Relaxed structures: F-43m ZrCoBi(110) on P42/mnm MgF2(110)

3 cells of ZrCoBi(110) on 4 of MgF2(110), with [001] along [001]; the film is strained by −0.9% and −1.8% in the plane and +1.1% along its normal. The learned potential PET-MAD placed the film on the substrate, for up to three pairs of terminations. DFT then relaxed up to 6 Å on each side of the interface, with the rest of the substrate held and the rest of the film rigid, and the same atoms of each slab alone.

The interface (33 Bi, 33 Co, 96 F, 48 Mg and 33 Zr atoms), relaxed in r2SCAN+rVV10:
243
Lattice="6.0533 0 0 0 12.9721 0 0 0 57.6" pbc="T T F"
F 3.024 0.006 7.115
F 6.051 0.006 7.115
F 3.024 6.492 7.115
F 6.051 6.492 7.115
Mg 1.512 0.001 8.265
Mg 4.538 0.001 8.265
F 1.515 2.018 8.313
F 4.542 2.018 8.313
F 1.515 4.469 8.302
F 4.542 4.469 8.302
Mg 1.512 6.487 8.265
Mg 4.538 6.487 8.265
F 1.515 8.504 8.313
F 4.542 8.504 8.313
F 1.515 10.955 8.302
F 4.542 10.955 8.302
Mg 0.002 3.244 8.52
Mg 3.028 3.244 8.52
Mg 0.002 9.73 8.52
Mg 3.028 9.73 8.52
F 3.025 6.482 9.671
F 6.051 6.482 9.671
F 3.025 12.968 9.671
F 6.051 12.968 9.671
F 0 3.248 10.428
F 3.027 3.248 10.428
F 0 9.734 10.428
F 3.027 9.734 10.428
Mg 0 0 11.644
Mg 3.027 0 11.644
Mg 0 6.486 11.644
Mg 3.027 6.486 11.644
F 1.514 1.288 11.677
F 4.54 1.288 11.677
Mg 1.513 3.245 11.725
Mg 4.54 3.245 11.725
F 1.514 5.201 11.682
F 4.541 5.201 11.682
F 1.514 7.774 11.677
F 4.54 7.774 11.677
Mg 1.513 9.731 11.725
Mg 4.54 9.731 11.725
F 1.514 11.687 11.682
F 4.541 11.687 11.682
F 0 3.243 12.975
F 3.027 3.243 12.975
F 0 9.729 12.975
F 3.027 9.729 12.975
F 0 0 13.659
F 3.027 0 13.659
F 0 6.486 13.659
F 3.027 6.486 13.659
Mg 1.513 0 14.938
Mg 4.54 0 14.938
F 1.513 1.963 14.938
F 4.54 1.963 14.938
Mg 0 3.243 14.938
Mg 3.027 3.243 14.938
F 1.513 4.523 14.938
F 4.54 4.523 14.938
Mg 1.513 6.486 14.938
Mg 4.54 6.486 14.938
F 1.513 8.45 14.938
F 4.54 8.45 14.938
Mg 0 9.729 14.938
Mg 3.027 9.729 14.938
F 1.513 11.009 14.938
F 4.54 11.009 14.938
F 0 0 16.218
F 3.027 0 16.218
F 0 6.486 16.218
F 3.027 6.486 16.218
F 0 3.243 16.902
F 3.027 3.243 16.902
F 0 9.729 16.902
F 3.027 9.729 16.902
Mg 0 0 18.181
Mg 3.027 0 18.181
F 1.513 1.28 18.181
F 4.54 1.28 18.181
Mg 1.513 3.243 18.181
Mg 4.54 3.243 18.181
F 1.513 5.206 18.181
F 4.54 5.206 18.181
Mg 0 6.486 18.181
Mg 3.027 6.486 18.181
F 1.513 7.766 18.181
F 4.54 7.766 18.181
Mg 1.513 9.729 18.181
Mg 4.54 9.729 18.181
F 1.513 11.693 18.181
F 4.54 11.693 18.181
F 0 3.243 19.461
F 3.027 3.243 19.461
F 0 9.729 19.461
F 3.027 9.729 19.461
F 0 0 20.145
F 3.027 0 20.145
F 0 6.486 20.145
F 3.027 6.486 20.145
Mg 1.518 0 21.447
Mg 4.531 0 21.441
F 1.523 1.96 21.437
F 4.529 1.96 21.432
Mg 3.027 3.245 21.448
Mg 6.052 3.233 21.428
F 1.513 4.524 21.431
F 4.54 4.526 21.428
Mg 1.501 6.486 21.41
Mg 4.554 6.486 21.417
F 1.513 8.448 21.432
F 4.54 8.446 21.429
Mg 3.027 9.728 21.448
Mg 6.052 9.739 21.428
F 1.523 11.013 21.434
F 4.529 11.012 21.429
F 6.043 0.002 22.73
F 3.023 6.486 22.653
F 3.027 0.003 22.765
F 0.01 6.486 22.751
F 3.03 3.246 23.448
F 6.05 3.22 23.366
F 3.029 9.729 23.449
F 6.05 9.756 23.367
Mg 3.044 6.488 24.545
Mg 6.043 0.002 24.695
F 1.485 1.272 24.724
Mg 4.548 3.245 24.739
Mg 1.507 3.252 24.719
F 4.496 5.231 24.689
F 4.496 7.746 24.687
Mg 1.507 9.725 24.72
Mg 4.548 9.732 24.74
F 1.485 11.705 24.726
Mg 2.998 0.002 24.787
F 4.535 1.259 24.78
F 1.579 5.247 24.753
Mg 6.052 6.488 24.757
F 1.579 7.73 24.752
F 4.535 11.718 24.783
F 0.01 3.467 25.826
F 0.01 9.508 25.827
F 3.02 3.055 26.083
F 3.019 9.921 26.084
Bi 5.774 6.491 28.002
Bi 5.953 2.062 28.231
Zr 2.909 2.18 28.183
Zr 2.908 10.802 28.183
Bi 5.952 10.922 28.23
Co 1.573 0.005 28.256
Co 1.363 4.34 28.473
Zr 2.771 6.49 28.504
Co 1.362 8.643 28.474
Bi 2.971 0.005 30.437
Zr 6.005 4.344 30.4
Co 4.386 6.491 30.427
Zr 6.005 8.64 30.4
Zr 5.986 0.005 30.501
Co 4.454 2.137 30.456
Bi 2.979 4.258 30.509
Bi 2.979 8.724 30.508
Co 4.453 10.845 30.456
Zr 2.936 6.491 32.648
Bi 5.959 6.492 32.639
Co 1.447 0.006 32.667
Zr 2.948 2.145 32.674
Bi 5.969 2.184 32.653
Co 1.447 4.331 32.67
Co 1.448 8.652 32.67
Zr 2.948 10.837 32.673
Bi 5.969 10.8 32.653
Bi 2.95 0.004 34.857
Zr 5.982 0.006 34.859
Co 4.476 2.168 34.859
Bi 2.95 4.329 34.857
Zr 5.982 4.33 34.859
Co 4.476 6.492 34.859
Bi 2.95 8.653 34.857
Zr 5.982 8.655 34.859
Co 4.476 10.816 34.859
Co 1.449 0.006 37.063
Zr 2.955 2.168 37.063
Bi 5.976 2.167 37.061
Co 1.449 4.33 37.063
Zr 2.955 6.492 37.063
Bi 5.976 6.491 37.061
Co 1.449 8.654 37.063
Zr 2.955 10.817 37.063
Bi 5.976 10.815 37.061
Bi 2.95 0.004 39.266
Zr 5.982 0.006 39.267
Co 4.476 2.168 39.267
Bi 2.95 4.329 39.266
Zr 5.982 4.33 39.267
Co 4.476 6.492 39.267
Bi 2.95 8.653 39.266
Zr 5.982 8.655 39.267
Co 4.476 10.816 39.267
Co 1.449 0.006 41.472
Zr 2.955 2.168 41.472
Bi 5.976 2.167 41.47
Co 1.449 4.33 41.472
Zr 2.955 6.492 41.472
Bi 5.976 6.491 41.47
Co 1.449 8.654 41.472
Zr 2.955 10.817 41.472
Bi 5.976 10.815 41.47
Bi 2.95 0.004 43.674
Zr 5.982 0.006 43.676
Co 4.476 2.168 43.676
Bi 2.95 4.329 43.674
Zr 5.982 4.33 43.676
Co 4.476 6.492 43.676
Bi 2.95 8.653 43.674
Zr 5.982 8.655 43.676
Co 4.476 10.816 43.676
Co 1.445 0.004 45.845
Zr 2.94 2.167 45.841
Co 1.445 4.328 45.845
Zr 2.94 6.491 45.841
Co 1.445 8.652 45.845
Zr 2.94 10.816 45.841
Bi 5.962 2.168 45.892
Bi 5.962 6.492 45.892
Bi 5.962 10.816 45.892
Bi 2.979 0.006 47.988
Bi 2.979 4.33 47.988
Bi 2.979 8.654 47.988
Zr 6.003 0.004 48.144
Co 4.442 2.167 48.087
Zr 6.003 4.328 48.144
Co 4.442 6.491 48.087
Zr 6.003 8.652 48.144
Co 4.442 10.815 48.087
Co 1.429 0.005 50.06
Zr 2.918 2.171 50.112
Co 1.429 4.329 50.06
Zr 2.918 6.495 50.112
Co 1.429 8.653 50.06
Zr 2.918 10.819 50.112
Bi 5.922 2.165 50.503
Bi 5.922 6.489 50.503
Bi 5.922 10.813 50.503

The strained slab of F-43m ZrCoBi(110) alone (33 Bi, 33 Co and 33 Zr atoms), relaxed in r2SCAN+rVV10:
99
Lattice="6.0533 0 0 0 12.9721 0 0 0 35.84" pbc="T T F"
Bi 5.823 2.167 6.643
Bi 5.823 6.491 6.643
Bi 5.823 10.815 6.643
Co 1.401 0.005 7.109
Zr 2.833 2.167 7.071
Co 1.401 4.329 7.109
Zr 2.834 6.491 7.071
Co 1.401 8.653 7.109
Zr 2.834 10.815 7.071
Zr 6.024 0.005 9.036
Zr 6.024 4.329 9.036
Zr 6.024 8.653 9.035
Co 4.424 2.167 9.075
Co 4.424 6.491 9.075
Co 4.424 10.815 9.075
Bi 2.991 0.005 9.184
Bi 2.991 4.329 9.184
Bi 2.992 8.653 9.184
Co 1.442 0.005 11.328
Zr 2.932 2.167 11.334
Bi 5.955 2.168 11.284
Co 1.442 4.329 11.328
Zr 2.932 6.491 11.334
Bi 5.955 6.492 11.284
Co 1.442 8.653 11.328
Zr 2.932 10.815 11.334
Bi 5.955 10.816 11.284
Bi 2.942 0.004 13.511
Zr 5.975 0.006 13.513
Co 4.469 2.168 13.513
Bi 2.942 4.328 13.511
Zr 5.975 4.33 13.513
Co 4.469 6.492 13.513
Bi 2.942 8.652 13.511
Zr 5.975 8.654 13.513
Co 4.469 10.816 13.513
Co 1.442 0.006 15.717
Zr 2.948 2.168 15.717
Bi 5.969 2.166 15.715
Co 1.442 4.33 15.717
Zr 2.948 6.492 15.717
Bi 5.969 6.49 15.715
Co 1.442 8.654 15.717
Zr 2.948 10.816 15.717
Bi 5.969 10.814 15.715
Bi 2.942 0.004 17.92
Zr 5.975 0.006 17.922
Co 4.469 2.168 17.922
Bi 2.942 4.328 17.92
Zr 5.975 4.33 17.922
Co 4.469 6.492 17.922
Bi 2.942 8.652 17.92
Zr 5.975 8.654 17.922
Co 4.469 10.816 17.922
Co 1.442 0.006 20.126
Zr 2.948 2.168 20.126
Bi 5.969 2.166 20.124
Co 1.442 4.33 20.126
Zr 2.948 6.492 20.126
Bi 5.969 6.49 20.124
Co 1.442 8.654 20.126
Zr 2.948 10.816 20.126
Bi 5.969 10.814 20.124
Bi 2.942 0.004 22.329
Zr 5.975 0.006 22.33
Co 4.469 2.168 22.33
Bi 2.942 4.328 22.329
Zr 5.975 4.33 22.33
Co 4.469 6.492 22.33
Bi 2.942 8.652 22.329
Zr 5.975 8.654 22.33
Co 4.469 10.816 22.33
Co 1.438 0.004 24.499
Zr 2.933 2.167 24.495
Bi 5.955 2.167 24.546
Co 1.438 4.328 24.499
Zr 2.933 6.491 24.495
Bi 5.955 6.492 24.546
Co 1.438 8.652 24.499
Zr 2.933 10.815 24.495
Bi 5.955 10.816 24.546
Bi 2.972 0.006 26.642
Bi 2.972 4.33 26.642
Bi 2.972 8.654 26.642
Co 4.435 2.167 26.742
Co 4.435 6.491 26.742
Co 4.435 10.815 26.742
Zr 5.996 0.004 26.799
Zr 5.996 4.328 26.799
Zr 5.996 8.652 26.799
Co 1.422 0.005 28.714
Co 1.422 4.329 28.714
Co 1.422 8.653 28.714
Zr 2.911 2.17 28.766
Zr 2.911 6.494 28.766
Zr 2.911 10.819 28.766
Bi 5.915 2.165 29.157
Bi 5.915 6.489 29.157
Bi 5.915 10.813 29.157
